Relaxed structures from a DFT study of Al on Ga's site at the threading edge (a-type) dislocation in GaN (P63mc)

They can include metastable forms and reference structures, such as a clean host or a free molecule. Learned potentials proposed many of the starting structures, and made any amorphous part.

Carriers that the clean core traps (340 Ga and 340 N atoms, charge +2), relaxed in r2SCAN:
680
Lattice="27.1075 0 -0.0001 1.6682 27.6389 -0.0003 0 0 10.3674" pbc="T T T"
Ga 19.482 0.191 0.016
Ga 22.846 0.231 0.006
Ga 16.114 0.283 0.007
Ga 26.246 0.386 0.009
Ga 12.711 0.486 0.01
Ga 2.544 0.559 0.006
Ga 5.942 0.699 0.005
Ga 9.31 0.672 0.006
Ga 17.839 2.94 0.005
Ga 21.156 2.912 0.005
Ga 24.488 2.977 0.001
Ga 0.753 3.121 0
Ga 14.495 3.061 0.002
Ga 4.17 3.312 -0.001
Ga 11.092 3.269 0.001
Ga 7.633 3.46 0.002
Ga 26.893 19.933 0.001
Ga 15.419 19.955 0.002
Ga 2.886 20.084 0
Ga 12.329 20.1 0.001
Ga 6.033 20.167 -0.001
Ga 9.191 20.173 0
Ga 24.748 22.522 0.002
Ga 17.543 22.554 0.003
Ga 28.131 22.722 0.005
Ga 14.175 22.764 0.006
Ga 4.336 22.854 0.003
Ga 7.615 22.91 0.002
Ga 10.885 22.88 0.003
Ga 19.434 25.108 0.011
Ga 22.85 25.084 0.011
Ga 15.997 25.346 0.018
Ga 26.294 25.285 0.018
Ga 2.585 25.463 0.009
Ga 12.614 25.536 0.009
Ga 5.949 25.593 0.005
Ga 9.278 25.622 0.005
N 21.154 19.73 1.74
N 18.027 8.432 1.942
N 21.158 8.388 1.941
N 24.294 8.438 1.94
N 14.933 8.566 1.942
N 27.399 8.58 1.939
N 3.316 8.799 1.93
N 11.913 8.776 1.933
N 6.133 9.195 1.881
N 9.095 9.173 1.884
N 19.627 11.189 1.928
N 22.69 11.188 1.928
N 16.591 11.319 1.932
N 25.731 11.32 1.931
N 1.623 11.537 1.93
N 13.598 11.528 1.932
N 4.558 11.829 1.915
N 10.667 11.815 1.917
N 7.617 11.941 1.911
N 21.158 13.949 1.91
N 18.157 14.064 1.92
N 24.162 14.056 1.918
N 15.176 14.284 1.93
N 27.146 14.281 1.928
N 3.018 14.524 1.928
N 12.202 14.52 1.929
N 6.07 14.659 1.926
N 9.158 14.658 1.926
N 19.706 16.796 1.895
N 22.609 16.784 1.894
N 16.747 17.031 1.924
N 25.57 17.016 1.922
N 1.454 17.243 1.935
N 13.759 17.252 1.937
N 4.513 17.384 1.936
N 7.613 17.433 1.936
N 10.709 17.389 1.937
N 23.929 19.732 1.918
N 18.38 19.75 1.921
N 26.899 19.947 1.941
N 15.412 19.972 1.943
N 2.887 20.088 1.945
N 12.328 20.108 1.946
N 6.033 20.168 1.946
N 9.191 20.175 1.946
N 21.154 21.269 1.915
N 19.482 0.161 1.99
N 22.845 0.206 1.976
N 16.117 0.259 1.978
N 26.236 0.346 1.972
N 12.723 0.449 1.977
N 2.537 0.522 1.97
N 9.316 0.646 1.977
N 5.942 0.673 1.975
N 17.841 2.914 1.97
N 21.154 2.887 1.969
N 24.484 2.95 1.965
N 14.499 3.033 1.969
N 0.749 3.086 1.965
N 11.098 3.233 1.972
N 4.168 3.274 1.969
N 7.635 3.446 1.984
N 19.528 5.626 1.956
N 22.786 5.634 1.955
N 16.267 5.698 1.958
N 26.066 5.72 1.956
N 12.965 5.849 1.962
N 2.284 5.88 1.959
N 9.561 6.119 1.972
N 5.704 6.15 1.97
N 17.538 22.544 1.973
N 24.757 22.512 1.971
N 28.133 22.703 1.964
N 4.334 22.836 1.96
N 14.174 22.75 1.966
N 7.614 22.895 1.959
N 10.885 22.867 1.961
N 19.439 25.109 1.997
N 22.845 25.081 1.997
N 26.279 25.25 1.982
N 16.014 25.313 1.984
N 2.577 25.429 1.97
N 12.623 25.51 1.973
N 5.944 25.567 1.968
N 9.281 25.599 1.969
Ga 19.715 18.585 2.545
Ga 22.593 18.571 2.544
Ga 19.491 2.037 2.605
Ga 16.141 2.124 2.602
Ga 22.836 2.068 2.601
Ga 26.204 2.19 2.598
Ga 12.756 2.302 2.601
Ga 2.498 2.364 2.598
Ga 5.926 2.535 2.601
Ga 9.333 2.51 2.602
Ga 21.158 4.739 2.593
Ga 17.879 4.768 2.594
Ga 24.448 4.796 2.591
Ga 0.663 4.925 2.591
Ga 14.577 4.882 2.592
Ga 4.056 5.114 2.595
Ga 11.202 5.079 2.596
Ga 7.642 5.315 2.634
Ga 16.431 7.541 2.59
Ga 19.577 7.47 2.588
Ga 22.742 7.477 2.588
Ga 25.897 7.559 2.587
Ga 1.899 7.704 2.588
Ga 13.332 7.679 2.59
Ga 4.91 7.913 2.588
Ga 10.318 7.889 2.59
Ga 21.159 10.22 2.582
Ga 18.07 10.267 2.584
Ga 24.251 10.272 2.583
Ga 15.024 10.408 2.585
Ga 27.304 10.419 2.583
Ga 3.195 10.637 2.58
Ga 12.029 10.619 2.582
Ga 6.112 10.983 2.579
Ga 9.113 10.968 2.58
Ga 19.625 13.007 2.576
Ga 22.69 13.005 2.575
Ga 25.725 13.149 2.577
Ga 16.596 13.15 2.579
Ga 1.608 13.375 2.579
Ga 13.611 13.369 2.58
Ga 4.58 13.638 2.582
Ga 10.643 13.628 2.583
Ga 7.614 13.739 2.582
Ga 21.155 15.74 2.567
Ga 18.14 15.88 2.567
Ga 24.175 15.869 2.567
Ga 15.177 16.119 2.58
Ga 27.142 16.113 2.579
Ga 3.027 16.347 2.584
Ga 12.191 16.346 2.585
Ga 6.076 16.475 2.585
Ga 9.149 16.474 2.585
Ga 25.497 18.835 2.587
Ga 16.812 18.853 2.589
Ga 1.391 19.071 2.589
Ga 13.819 19.083 2.59
Ga 4.484 19.21 2.588
Ga 10.737 19.216 2.589
Ga 7.613 19.259 2.588
Ga 19.034 21.437 2.628
Ga 23.258 21.416 2.629
Ga 26.547 21.744 2.593
Ga 15.753 21.774 2.594
Ga 2.729 21.909 2.591
Ga 12.483 21.932 2.592
Ga 5.991 21.996 2.59
Ga 9.237 22.004 2.59
Ga 24.642 24.336 2.623
Ga 17.642 24.374 2.623
Ga 28.042 24.529 2.602
Ga 14.257 24.584 2.602
Ga 4.296 24.669 2.596
Ga 7.618 24.732 2.595
Ga 10.924 24.704 2.597
Ga 19.426 27.032 2.616
Ga 22.863 27.005 2.616
Ga 26.251 27.095 2.608
Ga 16.037 27.165 2.608
Ga 2.544 27.266 2.6
Ga 5.936 27.412 2.597
Ga 9.288 27.449 2.598
Ga 12.644 27.36 2.601
Ga 7.607 8.457 2.712
Ga 21.138 24.588 2.727
N 22.612 18.491 4.448
N 24.442 4.808 4.549
N 0.653 4.945 4.549
N 16.44 7.533 4.534
N 19.58 7.467 4.535
N 22.739 7.476 4.534
N 25.888 7.555 4.532
N 1.878 7.692 4.526
N 13.352 7.663 4.53
N 4.873 7.885 4.516
N 10.353 7.86 4.519
N 7.605 8.157 4.504
N 21.158 10.211 4.523
N 18.065 10.254 4.525
N 24.255 10.26 4.523
N 15.016 10.387 4.525
N 27.311 10.399 4.523
N 3.203 10.619 4.52
N 12.021 10.598 4.523
N 6.127 10.941 4.497
N 9.097 10.922 4.499
N 19.616 12.991 4.511
N 22.697 12.991 4.51
N 16.577 13.125 4.516
N 25.744 13.125 4.515
N 13.597 13.349 4.523
N 1.622 13.357 4.521
N 4.594 13.617 4.514
N 10.628 13.604 4.516
N 7.613 13.719 4.511
N 21.154 15.714 4.489
N 18.113 15.84 4.496
N 24.202 15.83 4.494
N 15.173 16.107 4.524
N 27.147 16.102 4.522
N 3.034 16.333 4.525
N 12.184 16.33 4.526
N 6.079 16.464 4.524
N 9.145 16.462 4.524
N 19.7 18.509 4.451
N 25.462 18.838 4.523
N 16.85 18.857 4.527
N 1.375 19.064 4.535
N 13.836 19.074 4.536
N 4.478 19.207 4.536
N 10.743 19.211 4.537
N 7.613 19.257 4.536
N 5.987 22.007 4.549
N 9.242 22.014 4.55
N 19.491 2.037 4.567
N 16.148 2.129 4.565
N 22.829 2.075 4.563
N 26.199 2.217 4.559
N 12.759 2.327 4.566
N 2.496 2.395 4.561
N 9.332 2.531 4.572
N 5.928 2.557 4.571
N 21.158 4.746 4.551
N 17.883 4.773 4.552
N 14.586 4.893 4.553
N 4.049 5.139 4.558
N 11.209 5.1 4.561
N 7.64 5.325 4.593
N 19.176 21.529 4.58
N 23.113 21.503 4.58
N 15.797 21.789 4.562
N 26.501 21.762 4.561
N 2.711 21.922 4.553
N 12.501 21.941 4.554
N 21.138 24.197 4.589
N 17.663 24.405 4.585
N 24.618 24.368 4.583
N 14.267 24.605 4.567
N 28.029 24.556 4.565
N 4.292 24.693 4.559
N 10.93 24.722 4.56
N 7.619 24.751 4.557
N 19.454 26.987 4.582
N 22.834 26.961 4.582
N 26.24 27.123 4.57
N 16.046 27.19 4.573
N 2.54 27.297 4.563
N 5.936 27.438 4.563
N 12.646 27.383 4.568
N 9.29 27.471 4.565
Ga 22.655 16.674 5.149
Ga 19.482 0.201 5.207
Ga 22.855 0.243 5.204
Ga 16.105 0.296 5.205
Ga 26.249 0.389 5.195
Ga 12.707 0.489 5.195
Ga 2.545 0.56 5.19
Ga 5.942 0.699 5.189
Ga 9.309 0.673 5.19
Ga 17.839 2.943 5.191
Ga 21.157 2.916 5.191
Ga 24.49 2.981 5.187
Ga 0.754 3.122 5.184
Ga 14.493 3.065 5.188
Ga 4.17 3.312 5.183
Ga 11.091 3.271 5.185
Ga 7.632 3.461 5.186
Ga 19.53 5.639 5.181
Ga 22.787 5.648 5.179
Ga 16.269 5.709 5.179
Ga 26.065 5.734 5.176
Ga 2.281 5.894 5.17
Ga 12.967 5.86 5.173
Ga 9.553 6.147 5.168
Ga 5.706 6.183 5.167
Ga 18.026 8.422 5.177
Ga 21.158 8.381 5.176
Ga 24.296 8.429 5.175
Ga 14.933 8.549 5.177
Ga 27.398 8.564 5.175
Ga 3.309 8.777 5.174
Ga 11.919 8.753 5.176
Ga 6.164 9.139 5.152
Ga 9.06 9.115 5.154
Ga 19.621 11.165 5.172
Ga 22.696 11.165 5.171
Ga 16.576 11.29 5.173
Ga 25.747 11.292 5.172
Ga 1.636 11.512 5.171
Ga 13.584 11.502 5.173
Ga 4.58 11.8 5.168
Ga 10.644 11.784 5.169
Ga 7.616 11.915 5.166
Ga 21.157 13.904 5.166
Ga 18.129 14.014 5.167
Ga 24.189 14.007 5.166
Ga 15.154 14.256 5.172
Ga 27.168 14.254 5.171
Ga 3.039 14.499 5.173
Ga 12.18 14.494 5.175
Ga 6.078 14.642 5.173
Ga 9.148 14.639 5.174
Ga 19.661 16.686 5.151
Ga 16.731 17.006 5.175
Ga 25.585 16.992 5.174
Ga 1.47 17.221 5.178
Ga 13.743 17.229 5.179
Ga 4.522 17.371 5.179
Ga 7.612 17.423 5.179
Ga 10.699 17.374 5.18
Ga 18.428 19.743 5.184
Ga 23.884 19.723 5.181
Ga 26.888 19.934 5.186
Ga 15.423 19.956 5.188
Ga 2.884 20.084 5.185
Ga 12.331 20.1 5.186
Ga 6.033 20.167 5.183
Ga 9.191 20.173 5.183
Ga 21.125 22.318 5.221
Ga 24.761 22.535 5.216
Ga 17.527 22.569 5.216
Ga 28.134 22.723 5.194
Ga 14.172 22.766 5.194
Ga 4.337 22.854 5.187
Ga 7.615 22.91 5.186
Ga 10.884 22.88 5.188
Ga 19.391 25.145 5.242
Ga 22.892 25.119 5.241
Ga 26.304 25.292 5.207
Ga 15.986 25.354 5.207
Ga 2.588 25.464 5.194
Ga 12.611 25.537 5.194
Ga 5.949 25.593 5.189
Ga 9.278 25.622 5.189
Ga 21.162 19.21 5.336
N 0.749 3.085 7.149
N 19.528 5.625 7.14
N 22.785 5.632 7.139
N 16.266 5.696 7.142
N 26.066 5.717 7.139
N 12.965 5.846 7.146
N 2.285 5.878 7.143
N 18.026 8.428 7.125
N 21.158 8.384 7.125
N 24.295 8.434 7.124
N 14.931 8.563 7.125
N 27.401 8.575 7.122
N 3.316 8.798 7.114
N 11.913 8.775 7.117
N 6.133 9.195 7.064
N 9.095 9.173 7.068
N 19.625 11.179 7.111
N 22.692 11.178 7.111
N 16.586 11.309 7.115
N 25.737 11.309 7.113
N 1.624 11.536 7.114
N 13.597 11.527 7.116
N 4.559 11.829 7.099
N 10.667 11.815 7.101
N 7.617 11.941 7.095
N 21.157 13.924 7.095
N 18.143 14.036 7.101
N 24.176 14.026 7.099
N 15.174 14.285 7.115
N 27.148 14.281 7.113
N 3.019 14.524 7.111
N 12.2 14.521 7.113
N 6.071 14.659 7.109
N 9.157 14.658 7.11
N 19.671 16.713 7.069
N 22.646 16.698 7.067
N 16.748 17.035 7.114
N 25.569 17.019 7.112
N 1.457 17.244 7.118
N 13.757 17.253 7.12
N 4.514 17.385 7.12
N 7.613 17.434 7.12
N 10.708 17.389 7.121
N 21.164 19.471 7.132
N 23.908 19.747 7.101
N 18.407 19.77 7.104
N 26.9 19.949 7.123
N 15.413 19.975 7.126
N 2.886 20.088 7.128
N 12.329 20.108 7.13
N 6.033 20.168 7.129
N 9.191 20.175 7.13
N 4.332 22.836 7.144
N 7.614 22.895 7.143
N 10.887 22.866 7.145
N 19.482 0.163 7.17
N 22.833 0.197 7.168
N 16.128 0.25 7.17
N 26.234 0.345 7.157
N 12.724 0.448 7.162
N 2.537 0.521 7.154
N 9.316 0.645 7.161
N 5.942 0.672 7.159
N 17.842 2.914 7.154
N 21.152 2.886 7.153
N 24.481 2.946 7.15
N 14.502 3.03 7.154
N 11.098 3.233 7.156
N 4.168 3.274 7.153
N 7.635 3.445 7.168
N 5.704 6.15 7.154
N 9.56 6.119 7.156
N 21.131 22.305 7.175
N 17.551 22.538 7.172
N 24.739 22.503 7.171
N 14.181 22.748 7.153
N 28.126 22.7 7.151
N 19.446 25.096 7.201
N 22.84 25.07 7.2
N 26.279 25.247 7.168
N 16.012 25.312 7.17
N 2.576 25.428 7.154
N 12.624 25.509 7.158
N 5.944 25.566 7.151
N 9.281 25.599 7.153
Ga 21.155 15.72 7.74
Ga 19.685 18.503 7.722
Ga 22.631 18.482 7.721
Ga 19.184 21.485 7.747
Ga 23.103 21.452 7.744
Ga 19.491 2.027 7.787
Ga 16.147 2.113 7.785
Ga 22.829 2.057 7.784
Ga 26.202 2.188 7.782
Ga 12.758 2.3 7.785
Ga 2.497 2.364 7.782
Ga 5.927 2.535 7.785
Ga 9.333 2.51 7.786
Ga 21.158 4.736 7.777
Ga 17.879 4.765 7.777
Ga 24.446 4.792 7.775
Ga 0.662 4.923 7.774
Ga 14.578 4.878 7.776
Ga 4.056 5.114 7.778
Ga 11.203 5.078 7.78
Ga 7.643 5.314 7.818
Ga 16.43 7.538 7.773
Ga 19.577 7.468 7.772
Ga 22.742 7.474 7.771
Ga 25.898 7.556 7.771
Ga 1.9 7.702 7.772
Ga 13.331 7.677 7.774
Ga 4.911 7.912 7.771
Ga 10.318 7.888 7.773
Ga 21.159 10.215 7.766
Ga 18.067 10.262 7.767
Ga 24.253 10.266 7.766
Ga 15.02 10.403 7.769
Ga 27.308 10.413 7.767
Ga 3.196 10.637 7.764
Ga 12.028 10.619 7.765
Ga 6.113 10.983 7.763
Ga 9.112 10.967 7.764
Ga 19.621 12.995 7.758
Ga 22.695 12.994 7.758
Ga 16.586 13.137 7.762
Ga 25.736 13.135 7.761
Ga 1.61 13.376 7.763
Ga 13.609 13.37 7.764
Ga 4.581 13.638 7.766
Ga 10.642 13.628 7.766
Ga 7.614 13.739 7.766
Ga 18.121 15.845 7.752
Ga 24.195 15.832 7.752
Ga 15.176 16.124 7.764
Ga 27.145 16.117 7.762
Ga 3.028 16.347 7.768
Ga 12.19 16.346 7.769
Ga 6.076 16.475 7.769
Ga 9.148 16.474 7.769
Ga 16.829 18.874 7.765
Ga 25.484 18.853 7.764
Ga 1.388 19.073 7.772
Ga 13.823 19.085 7.773
Ga 4.483 19.21 7.771
Ga 10.738 19.216 7.772
Ga 7.613 19.259 7.771
Ga 26.521 21.745 7.773
Ga 15.777 21.776 7.775
Ga 2.723 21.909 7.773
Ga 12.489 21.931 7.775
Ga 5.99 21.996 7.773
Ga 9.238 22.004 7.774
Ga 21.138 24.153 7.807
Ga 24.623 24.334 7.796
Ga 17.659 24.374 7.797
Ga 28.037 24.527 7.785
Ga 14.261 24.582 7.786
Ga 4.295 24.669 7.779
Ga 7.618 24.731 7.778
Ga 10.925 24.703 7.78
Ga 19.457 26.977 7.798
Ga 22.831 26.95 7.797
Ga 26.243 27.092 7.789
Ga 16.045 27.163 7.79
Ga 2.542 27.265 7.784
Ga 5.935 27.412 7.781
Ga 9.289 27.449 7.782
Ga 12.646 27.359 7.785
Ga 7.607 8.457 7.895
N 22.662 18.438 9.638
N 19.651 18.457 9.64
N 16.151 2.123 9.75
N 22.826 2.068 9.747
N 26.198 2.214 9.743
N 12.76 2.324 9.75
N 2.495 2.394 9.745
N 21.158 4.743 9.735
N 17.884 4.771 9.736
N 24.441 4.806 9.732
N 0.653 4.943 9.733
N 14.587 4.89 9.737
N 4.049 5.138 9.742
N 11.209 5.099 9.744
N 16.44 7.531 9.718
N 19.58 7.466 9.719
N 22.739 7.474 9.718
N 25.888 7.553 9.715
N 1.878 7.691 9.71
N 13.352 7.662 9.714
N 4.873 7.885 9.7
N 10.353 7.859 9.703
N 7.605 8.157 9.688
N 21.158 10.209 9.708
N 18.064 10.251 9.709
N 24.256 10.258 9.707
N 15.015 10.384 9.71
N 27.312 10.397 9.708
N 3.203 10.618 9.704
N 12.02 10.597 9.706
N 6.127 10.94 9.68
N 9.097 10.922 9.683
N 19.614 12.986 9.696
N 22.699 12.985 9.695
N 16.574 13.12 9.702
N 25.748 13.12 9.7
N 13.595 13.348 9.707
N 1.623 13.356 9.705
N 4.595 13.616 9.698
N 10.627 13.604 9.7
N 7.613 13.719 9.695
N 21.154 15.705 9.673
N 18.108 15.828 9.688
N 24.207 15.817 9.686
N 15.169 16.105 9.706
N 27.151 16.1 9.704
N 3.035 16.332 9.708
N 12.183 16.329 9.71
N 6.079 16.464 9.708
N 9.145 16.462 9.708
N 25.472 18.837 9.704
N 16.839 18.855 9.707
N 1.378 19.064 9.719
N 13.832 19.073 9.72
N 4.479 19.207 9.719
N 10.742 19.211 9.72
N 7.613 19.257 9.72
N 19.21 21.48 9.737
N 23.072 21.453 9.732
N 15.803 21.784 9.747
N 26.494 21.757 9.745
N 2.709 21.922 9.737
N 12.503 21.94 9.738
N 5.987 22.007 9.733
N 9.243 22.014 9.733
N 28.025 24.554 9.749
N 4.29 24.693 9.743
N 10.931 24.722 9.744
N 7.619 24.751 9.741
N 2.538 27.296 9.747
N 5.936 27.438 9.747
N 9.29 27.471 9.748
N 19.491 2.031 9.752
N 9.333 2.53 9.756
N 5.928 2.557 9.755
N 7.641 5.324 9.777
N 21.14 24.091 9.846
N 17.678 24.392 9.769
N 24.604 24.356 9.768
N 14.272 24.604 9.752
N 22.824 26.943 9.77
N 19.464 26.968 9.771
N 26.236 27.116 9.754
N 16.051 27.184 9.757
N 12.648 27.382 9.752
Ga 6.164 9.138 10.336
Ga 9.06 9.115 10.338
Ga 21.157 13.897 10.346
Ga 19.66 16.666 10.342
Ga 22.655 16.653 10.342
Ga 25.587 16.989 10.35
Ga 21.162 19.246 10.285
Ga 23.894 19.711 10.35
Ga 19.53 5.637 10.364
Ga 22.787 5.646 10.362
Ga 16.269 5.707 10.362
Ga 26.065 5.732 10.359
Ga 2.28 5.893 10.354
Ga 12.968 5.859 10.356
Ga 9.554 6.146 10.352
Ga 5.706 6.183 10.351
Ga 18.026 8.421 10.361
Ga 21.158 8.38 10.359
Ga 24.296 8.428 10.359
Ga 14.933 8.547 10.362
Ga 27.398 8.562 10.359
Ga 3.309 8.777 10.357
Ga 11.919 8.752 10.36
Ga 19.621 11.162 10.356
Ga 22.697 11.162 10.355
Ga 16.574 11.287 10.358
Ga 25.748 11.289 10.357
Ga 1.637 11.512 10.355
Ga 13.583 11.501 10.356
Ga 4.58 11.799 10.352
Ga 10.644 11.784 10.353
Ga 7.616 11.915 10.35
Ga 18.126 14.007 10.353
Ga 24.192 13.999 10.352
Ga 15.152 14.255 10.354
Ga 27.169 14.253 10.353
Ga 3.04 14.499 10.357
Ga 12.179 14.494 10.358
Ga 6.078 14.642 10.357
Ga 9.148 14.639 10.357
Ga 16.729 17.004 10.351
Ga 1.471 17.221 10.362
Ga 13.742 17.228 10.363
Ga 4.523 17.371 10.363
Ga 7.612 17.423 10.362
Ga 10.699 17.374 10.364
Ga 18.418 19.731 10.351
Ga 21.14 22.164 10.362
